Relaxed structures from a DFT study of Ge on Zr's site next to interstitial O in ZrO2 (P21/c)

They can include metastable forms and reference structures, such as a clean host or a free molecule. Learned potentials proposed many of the starting structures, and made any amorphous part.

A periodic cell (GeO97Zr47, charge +1, net moment 1 μB), relaxed in HSE06:
145
Lattice="-4.2653 -10.3944 -5.2491 4.2653 -10.3944 5.2491 -11.1837 5.1972 5.2491" pbc="T T T"
Ge -3.447 -10.598 -3.331
O -4.82 -9.271 -2.901
O -4.48 -6.618 -2.531
O -4.477 -11.807 -2.413
O -2.605 -14.695 -1.834
O -2.713 -9.745 -1.775
O -7.74 -9.472 -1.845
O -2.614 -4.33 -1.804
Zr -6.098 -10.624 -1.49
Zr -6.029 -5.455 -1.54
Zr -3.762 -8.073 -1.166
Zr -8.964 -8.003 -1.093
Zr -3.796 -13.279 -1.018
O -2.06 -6.976 -0.872
O -2.128 -17.247 -0.761
O -7.262 -6.896 -0.77
O -2.089 -12.152 -0.722
O -7.273 -12.087 -0.746
O -12.43 -6.846 -0.729
O -0.291 -19.308 -0.358
O -5.374 -9.123 -0.179
O -5.379 -14.358 -0.093
O -0.223 -14.326 -0.115
O -10.532 -9.112 -0.12
O -0.241 -9.145 -0.119
O -10.547 -3.901 -0.097
O -5.377 -3.939 -0.13
O -0.222 -3.879 -0.113
O -4.904 -6.48 0.095
O -10.084 -6.45 0.132
O -4.942 -11.675 0.159
O 0.187 -1.07 0.351
O -3.037 -13.932 0.835
O -8.182 -8.716 0.784
O -3.049 -8.704 0.76
O -13.591 -4.126 0.84
O -8.215 -3.481 0.802
O -3.057 -3.502 0.781
Zr -1.285 -18.039 1.052
Zr -6.496 -12.795 1.127
Zr -1.331 -12.794 1.132
Zr -11.657 -7.587 1.106
Zr -6.48 -7.578 1.084
Zr -1.353 -7.589 1.091
Zr -6.489 -2.378 1.097
Zr -1.379 -2.392 1.12
Zr -11.483 -2.277 1.14
Zr 0.928 -15.372 1.515
Zr -9.397 -10.167 1.516
Zr -4.243 -10.184 1.52
Zr 0.904 -10.175 1.537
Zr -9.403 -4.977 1.527
Zr -4.264 -4.99 1.505
Zr 0.885 -4.982 1.533
O -13.546 -2.995 1.482
Zr -4.247 0.22 1.522
Zr -4.234 -15.426 1.556
O -2.546 -11.303 1.85
O -7.707 -6.106 1.834
O -2.547 -6.101 1.807
O -7.679 -0.872 1.83
O -2.536 -16.542 1.85
O -7.733 -11.343 1.887
O -2.57 -0.943 1.892
O -12.976 -6.235 1.953
O -5.812 -14.275 2.524
O -0.645 -14.29 2.51
O -10.962 -9.064 2.503
O -5.827 -9.082 2.485
O -0.68 -9.062 2.5
O -5.828 -3.872 2.484
O -0.68 -3.881 2.52
O -11.01 -3.848 2.505
O -5.807 1.335 2.504
O -10.532 -11.719 2.706
O -10.56 -6.528 2.744
O -5.372 -6.538 2.737
O -0.223 -6.536 2.746
O -10.454 -1.311 2.749
O -5.363 -1.337 2.743
O -5.375 -16.926 2.761
O -5.377 -11.742 2.763
O -0.208 -11.737 2.754
O -3.478 -14.723 3.434
O -8.64 -14.65 3.403
O -8.65 -9.52 3.432
O -3.49 -9.492 3.404
O 1.647 -9.486 3.401
O -8.665 -4.31 3.413
O -3.487 -4.294 3.387
O -8.608 0.96 3.399
Zr -6.951 -15.789 3.733
Zr -12.099 -10.604 3.732
Zr -6.948 -10.632 3.736
Zr -1.782 -10.61 3.725
Zr -6.944 -5.421 3.717
Zr -1.795 -5.422 3.716
Zr -12.075 -0.186 3.729
Zr -6.921 -0.213 3.715
Zr -12.069 -5.469 3.786
Zr -9.897 -13.157 4.007
Zr -4.667 -13.229 4.139
Zr -4.702 -8.02 4.138
Zr -4.697 -2.832 4.135
Zr 0.462 -13.214 4.156
Zr -9.837 -8.02 4.157
Zr 0.454 -8.006 4.156
Zr -9.853 -2.825 4.155
Zr -9.817 2.389 4.164
O -8.152 -1.686 4.44
O -8.136 -12.159 4.549
O -2.975 -12.106 4.455
O 2.208 -12.1 4.476
O -8.144 -6.897 4.466
O -3.003 -6.884 4.465
O -6.267 -9.122 5.126
O -1.109 -9.129 5.132
O -6.264 -3.928 5.084
O -10.908 -11.632 5.347
O -0.645 -11.661 5.37
O -5.758 -11.62 5.369
O -10.945 -6.472 5.385
O -5.818 -6.463 5.387
O -0.661 -6.482 5.379
O -5.811 -1.251 5.355
O -10.973 -1.246 5.365
O -3.92 -8.682 6.016
O 1.253 -8.737 6.017
O -9.096 -3.489 6.02
O -3.928 -3.527 6.017
O -9.07 1.669 6.024
O -9.099 -8.656 6.059
Zr -2.225 -7.571 6.35
Zr -7.396 -2.366 6.304
Zr -7.386 -7.553 6.376
Zr -5.105 -10.122 6.775
Zr -5.131 -4.981 6.759
O -8.45 -11.145 7.055
O -8.564 -6.066 7.1
O -3.444 -6.116 7.123
O -8.594 -0.905 7.094
O -6.685 -3.851 7.658
O -6.681 -9.03 7.77
O -6.259 -6.5 8.076
Zr -7.817 -5.354 9.018

A periodic cell (GeO97Zr47), relaxed in HSE06:
145
Lattice="-4.2653 -10.3944 -5.2491 4.2653 -10.3944 5.2491 -11.1837 5.1972 5.2491" pbc="T T T"
O -3.998 -10.841 -4.899
Ge -3.106 -9.98 -3.458
O -4.707 -9.109 -2.875
O -4.495 -6.532 -2.495
O -4.544 -11.763 -2.399
O -2.567 -14.613 -1.908
O -7.705 -9.425 -1.876
O -2.539 -9.463 -1.8
O -2.566 -4.258 -1.845
Zr -6.042 -10.63 -1.51
Zr -6.055 -5.405 -1.53
Zr -3.804 -13.209 -1.098
Zr -8.952 -8.007 -1.099
Zr -3.816 -7.97 -1.09
O -2.105 -12.068 -0.757
O -12.411 -6.911 -0.789
O -7.271 -6.855 -0.754
O -2.121 -6.872 -0.762
O -2.204 -17.145 -0.728
O -7.267 -12.059 -0.748
O -0.434 -19.18 -0.416
O -5.369 -9.103 -0.176
O -5.372 -14.317 -0.12
O -0.229 -14.284 -0.13
O -10.508 -9.124 -0.132
O -0.23 -9.141 -0.113
O -0.178 -4.026 -0.149
O -10.545 -3.932 -0.11
O -5.34 -3.914 -0.138
O -10.096 -6.465 0.136
O -4.922 -6.456 0.124
O -4.933 -11.648 0.174
O -3.028 -13.908 0.785
O -8.172 -8.721 0.77
O -3.05 -8.697 0.778
O -13.466 -3.502 0.836
O -8.184 -3.523 0.772
O -3.026 -3.509 0.78
Zr -1.308 -17.959 1.057
Zr -6.491 -12.772 1.119
Zr -1.342 -12.776 1.11
Zr -11.698 -7.578 1.078
Zr -6.499 -7.571 1.101
Zr -1.351 -7.574 1.118
Zr -11.662 -2.383 1.117
Zr -6.475 -2.384 1.083
Zr -1.371 -2.368 1.191
Zr -4.241 -15.375 1.532
Zr 0.903 -15.347 1.523
Zr -9.405 -10.167 1.52
Zr -4.242 -10.171 1.529
Zr 0.881 -10.161 1.517
Zr -9.406 -4.978 1.518
Zr -4.251 -4.972 1.521
Zr 0.908 -4.99 1.503
Zr -4.238 0.247 1.525
O -7.682 -0.93 1.823
O -2.56 -16.502 1.87
O -7.722 -11.326 1.874
O -2.541 -11.295 1.856
O -7.721 -6.123 1.857
O -2.566 -6.11 1.855
O -12.931 -6.03 1.866
O -2.591 -0.918 1.893
O -5.819 -14.262 2.513
O -0.647 -14.247 2.507
O -10.961 -9.056 2.487
O -5.816 -9.065 2.482
O -0.698 -9.055 2.501
O -10.98 -3.871 2.507
O -5.817 -3.868 2.485
O -0.669 -3.899 2.499
O -5.81 1.331 2.501
O -10.528 -11.72 2.738
O -10.562 -6.538 2.742
O -10.519 -1.346 2.736
O -5.352 -1.334 2.745
O -5.372 -16.922 2.757
O -5.374 -11.727 2.77
O -0.193 -11.716 2.758
O -5.374 -6.526 2.753
O -0.232 -6.525 2.752
O -8.589 0.867 3.335
O -8.637 -14.673 3.409
O -3.479 -14.669 3.403
O -8.633 -9.486 3.402
O -3.486 -9.488 3.413
O 1.622 -9.441 3.368
O -8.644 -4.301 3.396
O -3.472 -4.266 3.389
Zr -6.95 -15.812 3.733
Zr -12.098 -10.594 3.721
Zr -6.949 -10.629 3.734
Zr -1.776 -10.609 3.73
Zr -6.942 -5.419 3.727
Zr -1.79 -5.408 3.729
Zr -12.076 -0.238 3.728
Zr -6.907 -0.232 3.713
Zr -12.03 -5.442 3.774
Zr -9.876 -13.198 4.116
Zr -9.836 -8.021 4.142
Zr -4.698 -8.02 4.145
Zr -9.839 -2.82 4.149
Zr -4.687 -2.817 4.145
Zr -9.801 2.285 4.069
Zr -4.696 -13.216 4.155
Zr 0.516 -13.186 4.159
Zr 0.444 -7.973 4.165
O -8.163 -12.088 4.518
O -2.989 -12.087 4.464
O 2.271 -12.042 4.533
O -8.147 -6.883 4.483
O -3.012 -6.874 4.478
O -8.143 -1.689 4.458
O -6.257 -9.141 5.108
O -1.111 -9.111 5.129
O -6.246 -3.934 5.09
O -5.822 -11.685 5.38
O -10.959 -11.576 5.368
O -0.639 -11.645 5.367
O -10.939 -6.466 5.381
O -5.819 -6.473 5.399
O -0.683 -6.455 5.383
O -10.952 -1.322 5.377
O -5.806 -1.265 5.367
O -10.681 3.374 5.679
O -8.954 1.526 5.936
O -9.067 -8.7 6.026
O -3.925 -8.71 6.017
O 1.247 -8.703 6.01
O -9.064 -3.524 6.004
O -3.915 -3.523 6.018
Zr -7.381 -2.374 6.33
Zr -7.387 -7.557 6.377
Zr -2.235 -7.575 6.352
Zr -5.119 -10.2 6.733
Zr -5.121 -4.981 6.765
O -8.601 -11.313 7.106
O -8.594 -6.079 7.102
O -3.446 -6.122 7.113
O -8.614 -0.967 7.129
O -6.68 -9.083 7.713
O -6.675 -3.874 7.667
O -6.278 -6.528 8.077
Zr -7.852 -5.275 8.953

A periodic cell (GeO97Zr47, charge -2), relaxed in HSE06:
145
Lattice="-4.2653 -10.3944 -5.2491 4.2653 -10.3944 5.2491 -11.1837 5.1972 5.2491" pbc="T T T"
Ge -3.284 -10.198 -3.922
O -4.555 -9.297 -2.982
O -4.494 -6.646 -2.526
O -4.572 -11.87 -2.439
O -1.979 -8.617 -2.348
O -7.698 -9.445 -1.879
O -2.583 -4.244 -1.858
O -2.624 -14.743 -1.818
Zr -5.984 -10.638 -1.523
Zr -1.205 -10.415 -1.463
Zr -6.028 -5.454 -1.537
Zr -3.783 -13.221 -1.082
Zr -3.557 -8.086 -1.126
Zr -8.946 -8.017 -1.088
O -1.975 -12.305 -0.854
O -2.125 -17.254 -0.762
O -7.282 -6.872 -0.774
O -7.27 -12.026 -0.748
O -3.024 -10.042 -0.654
O -12.452 -6.805 -0.712
O -2.124 -6.694 -0.635
O -0.357 -19.35 -0.373
O -5.393 -9.054 -0.256
O -5.368 -14.326 -0.095
O -0.21 -14.336 -0.126
O -10.565 -9.09 -0.104
O -0.261 -9.037 -0.083
O -10.563 -3.963 -0.096
O -5.355 -3.902 -0.15
O -0.203 -3.824 -0.138
O -10.083 -6.478 0.134
O -4.936 -6.401 0.102
O -4.96 -11.676 0.161
O -13.454 -3.782 0.512
O -3.047 -13.89 0.834
O -8.172 -8.732 0.763
O -8.182 -3.519 0.786
O -3.036 -3.459 0.796
Zr -1.268 -18.011 1.049
O -3.162 -8.336 1.025
Zr -6.484 -12.758 1.132
Zr -1.316 -12.8 1.076
Zr -6.419 -7.601 1.06
Zr -11.669 -7.519 1.14
Zr -6.492 -2.383 1.084
Zr -1.334 -2.352 1.144
Zr -1.325 -7.483 1.177
Zr -4.095 -10.114 1.349
Zr -11.898 -2.562 1.285
Zr 0.908 -15.365 1.514
Zr 0.863 -10.157 1.505
Zr -9.402 -10.145 1.537
Zr -9.374 -5.005 1.536
Zr -4.234 -4.97 1.503
Zr 0.909 -4.95 1.534
Zr -4.236 0.23 1.537
Zr -4.226 -15.388 1.557
O -2.534 -16.525 1.834
O -2.484 -11.287 1.808
O -7.712 -0.908 1.848
O -7.77 -11.362 1.909
O -7.686 -6.153 1.854
O -13.092 -5.973 1.93
O -2.484 -5.958 1.886
O -2.564 -0.906 1.859
O -5.787 -9.093 2.43
O -5.824 -14.282 2.519
O -0.654 -14.29 2.491
O -0.694 -9.05 2.523
O -10.992 -9.044 2.496
O -10.816 -3.898 2.52
O -5.799 -3.864 2.468
O -0.666 -3.909 2.498
O -5.819 1.326 2.515
O -10.546 -11.713 2.704
O -10.638 -6.513 2.718
O -5.326 -6.541 2.727
O -5.369 -1.32 2.738
O -5.386 -16.935 2.762
O -5.411 -11.765 2.783
O -0.192 -11.734 2.759
O -0.201 -6.529 2.784
O -10.56 -1.343 2.798
O -8.598 -14.649 3.275
O -3.493 -14.713 3.433
O -8.669 -9.486 3.419
O -3.475 -9.546 3.384
O 1.628 -9.477 3.378
O -8.568 -4.29 3.419
O -3.486 -4.267 3.425
O -8.638 0.938 3.409
Zr -6.932 -15.792 3.717
Zr -12.088 -10.612 3.725
Zr -1.783 -10.627 3.724
Zr -6.911 -5.44 3.7
Zr -6.932 -0.202 3.716
Zr -6.97 -10.684 3.766
Zr -1.787 -5.389 3.761
Zr -12.065 -0.172 3.75
Zr -9.867 -13.225 4.018
Zr -4.682 -8.081 4.086
Zr -9.896 -7.957 4.127
Zr -9.835 -2.833 4.137
Zr -4.674 -2.798 4.134
Zr -9.808 2.399 4.124
Zr -4.735 -13.218 4.184
Zr 0.481 -13.195 4.152
Zr 0.453 -8.009 4.173
O -8.144 -1.678 4.446
O -2.997 -12.103 4.459
O 2.213 -12.065 4.483
O -8.161 -6.89 4.452
O -2.993 -6.917 4.45
O -8.196 -12.138 4.569
O -6.275 -9.151 5.087
O -1.103 -9.134 5.143
O -6.235 -3.922 5.075
O -5.84 -11.699 5.41
O -10.936 -11.642 5.351
O -0.654 -11.649 5.373
O -5.819 -6.484 5.351
O -0.672 -6.476 5.4
O -10.962 -6.416 5.387
O -10.928 -1.192 5.399
O -5.812 -1.234 5.351
O -10.951 4.169 5.463
O -3.939 -8.755 5.996
O -9.098 -8.674 6.026
O 1.265 -8.723 6.022
O -9.079 -3.495 6.017
O -3.902 -3.521 5.986
O -9.094 1.759 6.064
Zr -7.397 -7.568 6.333
Zr -2.254 -7.601 6.339
Zr -7.383 -2.36 6.304
Zr -5.182 -10.229 6.74
Zr -5.117 -4.979 6.71
O -8.595 -11.27 7.118
O -3.461 -6.162 7.097
O -8.588 -6.075 7.063
O -8.584 -0.893 7.079
O -6.682 -3.871 7.636
O -6.696 -9.057 7.719
O -6.265 -6.525 8.017
Zr -7.849 -5.36 8.94

A periodic cell (GeO97Zr47, charge +1, net moment 1 μB), relaxed in DD-r2SCAN (20.6% exact exchange):
145
Lattice="-4.2734 -10.3983 -5.2344 4.2734 -10.3983 5.2344 -11.1317 5.1992 5.2344" pbc="T T T"
Ge -3.443 -10.595 -3.33
O -4.813 -9.275 -2.896
O -4.474 -6.616 -2.53
O -4.459 -11.811 -2.423
O -2.622 -14.725 -1.809
O -7.739 -9.495 -1.822
O -2.633 -4.358 -1.774
O -2.735 -9.78 -1.744
Zr -6.078 -10.622 -1.492
Zr -6.015 -5.448 -1.534
Zr -3.748 -8.07 -1.174
Zr -8.943 -8.001 -1.089
Zr -3.79 -13.275 -1.019
O -2.034 -7.001 -0.895
O -2.111 -17.272 -0.779
O -7.236 -12.111 -0.765
O -7.228 -6.919 -0.788
O -2.062 -12.186 -0.749
O -12.378 -6.87 -0.748
O -0.298 -19.318 -0.348
O -5.363 -9.125 -0.178
O -5.372 -14.363 -0.088
O -0.228 -14.337 -0.108
O -0.247 -9.15 -0.112
O -10.511 -9.116 -0.113
O -10.523 -3.904 -0.091
O -5.367 -3.94 -0.124
O -0.227 -3.881 -0.106
O -4.918 -11.675 0.148
O -4.878 -6.479 0.085
O -10.046 -6.449 0.126
O 0.207 -1.054 0.341
O -8.17 -8.699 0.803
O -3.051 -8.681 0.772
O -8.205 -3.456 0.82
O -3.061 -3.474 0.8
O -3.044 -13.907 0.853
O -13.567 -4.044 0.879
Zr -1.281 -18.045 1.051
Zr -6.471 -12.802 1.121
Zr -1.32 -12.804 1.127
Zr -11.619 -7.589 1.104
Zr -6.451 -7.586 1.078
Zr -1.341 -7.595 1.086
Zr -6.464 -2.382 1.094
Zr -1.364 -2.393 1.115
Zr -11.452 -2.287 1.139
Zr 0.933 -15.382 1.511
Zr -9.367 -10.174 1.514
Zr -4.225 -10.19 1.512
Zr 0.907 -10.183 1.532
Zr -9.369 -4.983 1.522
Zr -4.244 -4.995 1.498
Zr 0.888 -4.987 1.529
Zr -4.231 0.216 1.518
Zr -4.218 -15.432 1.55
O -13.517 -2.957 1.592
O -2.507 -16.521 1.825
O -2.512 -11.28 1.819
O -7.66 -6.084 1.807
O -2.513 -6.077 1.778
O -7.635 -0.848 1.804
O -7.693 -11.331 1.872
O -12.918 -6.191 1.916
O -2.538 -0.919 1.866
O -5.793 -14.275 2.522
O -0.639 -14.289 2.508
O -10.929 -9.063 2.502
O -5.81 -9.085 2.484
O -0.675 -9.061 2.498
O -5.808 -3.87 2.482
O -0.675 -3.877 2.518
O -10.979 -3.85 2.505
O -5.788 1.339 2.503
O -5.342 -16.934 2.747
O -10.487 -11.727 2.694
O -5.344 -11.745 2.748
O -0.188 -11.741 2.74
O -10.514 -6.53 2.729
O -5.337 -6.542 2.72
O -0.204 -6.539 2.731
O -10.407 -1.316 2.734
O -5.331 -1.338 2.729
O -8.619 -14.679 3.414
O -3.473 -14.749 3.445
O -8.631 -9.548 3.447
O -3.483 -9.516 3.411
O 1.64 -9.511 3.412
O -8.644 -4.335 3.423
O -3.481 -4.318 3.397
O -8.589 0.939 3.411
Zr -6.912 -15.789 3.721
Zr -12.046 -10.603 3.722
Zr -6.915 -10.632 3.729
Zr -1.761 -10.607 3.713
Zr -6.907 -5.417 3.704
Zr -1.774 -5.417 3.706
Zr -12.022 -0.176 3.718
Zr -6.887 -0.206 3.704
Zr -12.021 -5.462 3.773
Zr -9.855 -13.166 3.998
Zr -4.639 -13.227 4.127
Zr 0.479 -13.211 4.144
Zr -9.796 -8.015 4.146
Zr -4.675 -8.018 4.126
Zr 0.468 -8.003 4.143
Zr -9.81 -2.82 4.144
Zr -4.668 -2.826 4.123
Zr -9.776 2.401 4.155
O -2.932 -12.131 4.422
O 2.243 -12.126 4.442
O -8.086 -6.924 4.431
O -2.961 -6.91 4.43
O -8.094 -1.709 4.408
O -8.096 -12.185 4.54
O -6.239 -9.128 5.118
O -1.094 -9.133 5.122
O -6.233 -3.93 5.076
O -0.615 -11.661 5.348
O -10.846 -11.641 5.332
O -5.72 -11.626 5.349
O -10.912 -1.242 5.343
O -5.766 -1.248 5.335
O -10.886 -6.47 5.362
O -5.773 -6.464 5.362
O -0.632 -6.48 5.357
O -3.905 -8.662 6.018
O 1.255 -8.716 6.019
O -9.064 -3.464 6.024
O -3.91 -3.503 6.02
O -9.041 1.702 6.032
O -9.071 -8.628 6.065
Zr -2.193 -7.578 6.331
Zr -7.348 -2.372 6.286
Zr -7.339 -7.561 6.357
Zr -5.093 -4.989 6.739
Zr -5.068 -10.132 6.756
O -8.374 -11.108 7.013
O -3.389 -6.094 7.081
O -8.493 -6.043 7.058
O -8.525 -0.879 7.052
O -6.645 -3.853 7.642
O -6.637 -9.028 7.756
O -6.2 -6.503 8.044
Zr -7.755 -5.348 8.989

A periodic cell (GeO97Zr47), relaxed in DD-r2SCAN (20.6% exact exchange):
145
Lattice="-4.2734 -10.3983 -5.2344 4.2734 -10.3983 5.2344 -11.1317 5.1992 5.2344" pbc="T T T"
O -4.003 -10.841 -4.888
Ge -3.127 -10.005 -3.434
O -4.718 -9.117 -2.861
O -4.485 -6.537 -2.493
O -4.505 -11.746 -2.41
O -2.578 -14.632 -1.888
O -7.703 -9.449 -1.852
O -2.564 -9.496 -1.779
O -2.581 -4.282 -1.822
Zr -6.021 -10.624 -1.513
Zr -6.042 -5.401 -1.523
Zr -3.797 -13.204 -1.095
Zr -8.932 -8.005 -1.094
Zr -3.809 -7.969 -1.088
O -7.229 -12.083 -0.768
O -2.086 -12.091 -0.768
O -12.362 -6.934 -0.807
O -7.237 -6.879 -0.767
O -2.099 -6.901 -0.781
O -2.194 -17.162 -0.736
O -0.446 -19.191 -0.406
O -5.361 -9.107 -0.168
O -5.362 -14.323 -0.115
O -0.235 -14.293 -0.123
O -10.485 -9.13 -0.126
O -0.239 -9.145 -0.107
O -0.192 -4.022 -0.139
O -10.523 -3.937 -0.104
O -5.332 -3.917 -0.131
O -10.061 -6.467 0.131
O -4.9 -6.455 0.119
O -4.908 -11.65 0.162
O -3.032 -13.892 0.801
O -8.161 -8.704 0.789
O -3.055 -8.677 0.797
O -8.174 -3.502 0.79
O -3.027 -3.488 0.795
O -13.446 -3.503 0.862
Zr -1.302 -17.97 1.06
Zr -6.466 -12.781 1.112
Zr -1.331 -12.785 1.109
Zr -11.661 -7.585 1.076
Zr -6.473 -7.579 1.098
Zr -1.34 -7.581 1.114
Zr -11.633 -2.396 1.115
Zr -6.451 -2.391 1.08
Zr -1.352 -2.369 1.18
Zr -4.225 -15.386 1.528
Zr 0.904 -15.36 1.519
Zr -9.374 -10.177 1.517
Zr -4.226 -10.18 1.526
Zr 0.884 -10.17 1.514
Zr -9.375 -4.985 1.515
Zr -4.232 -4.977 1.517
Zr 0.908 -4.995 1.501
Zr -4.221 0.24 1.522
O -2.51 -11.276 1.833
O -7.675 -6.103 1.834
O -2.533 -6.088 1.829
O -12.883 -6.023 1.848
O -7.635 -0.906 1.795
O -2.532 -16.487 1.852
O -7.678 -11.311 1.852
O -2.556 -0.9 1.871
O -5.8 -14.265 2.511
O -0.643 -14.251 2.507
O -10.928 -9.057 2.485
O -5.799 -9.068 2.483
O -0.692 -9.055 2.5
O -10.95 -3.873 2.506
O -5.798 -3.867 2.484
O -0.663 -3.886 2.5
O -5.79 1.333 2.5
O -5.339 -16.93 2.745
O -10.482 -11.729 2.727
O -0.175 -11.723 2.745
O -10.515 -6.541 2.728
O -5.34 -6.53 2.739
O -0.213 -6.525 2.74
O -10.472 -1.351 2.722
O -5.319 -1.336 2.732
O -5.34 -11.733 2.754
O -8.57 0.839 3.342
O -8.613 -14.697 3.416
O -3.473 -14.697 3.415
O -8.613 -9.513 3.413
O -3.48 -9.515 3.424
O 1.616 -9.466 3.377
O -8.624 -4.325 3.406
O -3.466 -4.29 3.399
Zr -6.914 -15.812 3.722
Zr -12.048 -10.594 3.712
Zr -6.915 -10.63 3.725
Zr -1.756 -10.608 3.721
Zr -6.906 -5.415 3.716
Zr -1.769 -5.404 3.72
Zr -12.025 -0.232 3.718
Zr -6.871 -0.227 3.703
Zr -11.981 -5.439 3.762
Zr -9.835 -13.205 4.111
Zr -4.669 -13.216 4.144
Zr 0.53 -13.186 4.149
Zr -9.794 -8.019 4.131
Zr -4.671 -8.018 4.134
Zr -9.797 -2.817 4.137
Zr -4.657 -2.812 4.134
Zr -9.756 2.287 4.053
Zr 0.458 -7.971 4.155
O -2.947 -12.115 4.432
O -2.97 -6.899 4.445
O -8.086 -1.712 4.427
O -8.113 -12.116 4.493
O 2.297 -12.065 4.502
O -8.091 -6.908 4.45
O -6.229 -9.147 5.101
O -1.096 -9.117 5.122
O -6.215 -3.937 5.083
O -10.9 -11.583 5.349
O -0.608 -11.648 5.347
O -5.761 -1.263 5.348
O -5.782 -11.691 5.358
O -10.879 -6.466 5.36
O -5.775 -6.474 5.377
O -0.656 -6.455 5.364
O -10.893 -1.316 5.356
O -10.612 3.382 5.657
O -8.914 1.536 5.927
O -9.034 -8.683 6.028
O -3.911 -8.689 6.022
O 1.25 -8.687 6.012
O -9.03 -3.506 6.005
O -3.895 -3.503 6.018
Zr -2.204 -7.584 6.336
Zr -7.333 -2.381 6.313
Zr -7.34 -7.567 6.358
Zr -5.081 -10.213 6.712
Zr -5.083 -4.988 6.747
O -8.536 -11.3 7.07
O -8.526 -6.063 7.064
O -3.392 -6.1 7.073
O -8.55 -0.953 7.095
O -6.641 -9.088 7.698
O -6.632 -3.875 7.652
O -6.22 -6.532 8.048
Zr -7.793 -5.274 8.928

A periodic cell (GeO97Zr47, charge -2), relaxed in DD-r2SCAN (20.6% exact exchange):
145
Lattice="-4.2734 -10.3983 -5.2344 4.2734 -10.3983 5.2344 -11.1317 5.1992 5.2344" pbc="T T T"
Ge -3.29 -10.207 -3.909
O -4.548 -9.304 -2.965
O -4.481 -6.648 -2.518
O -4.546 -11.868 -2.442
O -1.977 -8.606 -2.335
O -7.687 -9.46 -1.856
O -2.633 -14.761 -1.792
O -2.593 -4.263 -1.833
Zr -5.959 -10.632 -1.523
Zr -1.199 -10.411 -1.456
Zr -6.012 -5.446 -1.527
Zr -3.771 -13.214 -1.076
Zr -3.555 -8.081 -1.112
Zr -8.923 -8.011 -1.079
O -1.959 -12.311 -0.86
O -2.107 -17.273 -0.771
O -7.233 -12.044 -0.764
O -7.25 -6.884 -0.78
O -12.409 -6.815 -0.715
O -3.018 -10.04 -0.645
O -2.117 -6.701 -0.625
O -0.362 -19.359 -0.359
O -5.382 -9.057 -0.245
O -5.354 -14.329 -0.084
O -0.212 -14.342 -0.114
O -10.541 -9.089 -0.092
O -0.265 -9.039 -0.073
O -10.54 -3.959 -0.083
O -5.342 -3.904 -0.138
O -0.207 -3.831 -0.125
O -10.047 -6.474 0.135
O -4.908 -6.405 0.098
O -4.936 -11.678 0.154
O -13.423 -3.781 0.521
O -8.154 -8.716 0.78
O -8.165 -3.501 0.804
O -3.034 -3.44 0.816
O -3.043 -13.871 0.851
O -3.162 -8.335 1.049
Zr -1.256 -18.02 1.053
Zr -6.455 -12.764 1.128
Zr -1.303 -12.804 1.08
Zr -6.392 -7.605 1.062
Zr -11.633 -7.521 1.146
Zr -6.465 -2.387 1.088
Zr -1.318 -2.356 1.143
Zr -1.319 -7.491 1.183
Zr -11.858 -2.57 1.285
Zr -4.082 -10.128 1.358
Zr 0.914 -15.376 1.515
Zr 0.87 -10.162 1.506
Zr -9.368 -10.149 1.537
Zr -9.34 -5.008 1.538
Zr -4.211 -4.977 1.503
Zr 0.912 -4.957 1.536
Zr -4.215 0.228 1.538
Zr -4.204 -15.392 1.557
O -2.501 -16.507 1.818
O -2.453 -11.274 1.799
O -7.641 -6.136 1.84
O -7.668 -0.887 1.834
O -2.528 -0.884 1.839
O -7.724 -11.348 1.894
O -13.042 -5.959 1.922
O -2.453 -5.942 1.876
O -5.771 -9.094 2.438
O -5.799 -14.277 2.522
O -0.645 -14.29 2.494
O -10.954 -9.04 2.5
O -0.685 -9.05 2.529
O -10.776 -3.9 2.525
O -5.774 -3.862 2.471
O -0.658 -3.903 2.505
O -5.795 1.333 2.52
O -10.497 -11.716 2.696
O -10.591 -6.51 2.713
O -5.29 -6.543 2.717
O -5.334 -1.318 2.73
O -5.35 -16.937 2.755
O -5.363 -11.759 2.764
O -0.17 -11.738 2.75
O -0.179 -6.53 2.776
O -10.509 -1.344 2.788
O -8.567 -14.663 3.279
O -3.479 -14.73 3.443
O -3.465 -9.568 3.4
O -8.64 -9.501 3.429
O 1.625 -9.498 3.392
O -8.539 -4.305 3.432
O -3.476 -4.289 3.439
O -8.612 0.927 3.422
Zr -6.895 -15.788 3.713
Zr -12.035 -10.608 3.72
Zr -1.758 -10.623 3.722
Zr -6.87 -5.434 3.695
Zr -12.013 -0.17 3.746
Zr -6.895 -0.193 3.712
Zr -6.928 -10.676 3.756
Zr -1.762 -5.383 3.758
Zr -9.82 -13.223 4.014
Zr 0.499 -13.194 4.145
Zr -4.649 -8.075 4.081
Zr -9.849 -7.952 4.121
Zr -9.79 -2.826 4.132
Zr -4.641 -2.79 4.125
Zr -9.768 2.409 4.121
Zr -4.702 -13.211 4.177
Zr 0.47 -8.003 4.167
O -2.953 -12.124 4.439
O -8.104 -6.907 4.429
O -2.947 -6.937 4.426
O -8.087 -1.693 4.424
O -8.141 -12.152 4.549
O 2.244 -12.088 4.458
O -6.242 -9.151 5.087
O -1.082 -9.137 5.141
O -6.202 -3.92 5.071
O -10.873 -11.646 5.336
O -5.769 -6.482 5.333
O -5.764 -1.228 5.336
O -5.791 -11.696 5.389
O -0.62 -11.65 5.358
O -0.639 -6.473 5.386
O -10.901 -6.412 5.37
O -10.867 -1.194 5.382
O -10.886 4.176 5.445
O -9.059 -8.658 6.031
O -3.914 -8.735 6.002
O 1.275 -8.704 6.026
O -9.04 -3.473 6.024
O -3.878 -3.5 5.987
O -9.061 1.783 6.07
Zr -7.345 -7.574 6.319
Zr -2.217 -7.605 6.328
Zr -7.332 -2.363 6.291
Zr -5.141 -10.233 6.728
Zr -5.075 -4.982 6.694
O -8.52 -6.057 7.031
O -8.515 -0.869 7.047
O -8.529 -11.263 7.091
O -3.405 -6.141 7.066
O -6.638 -3.869 7.625
O -6.652 -9.056 7.711
O -6.204 -6.525 7.991
Zr -7.787 -5.355 8.918
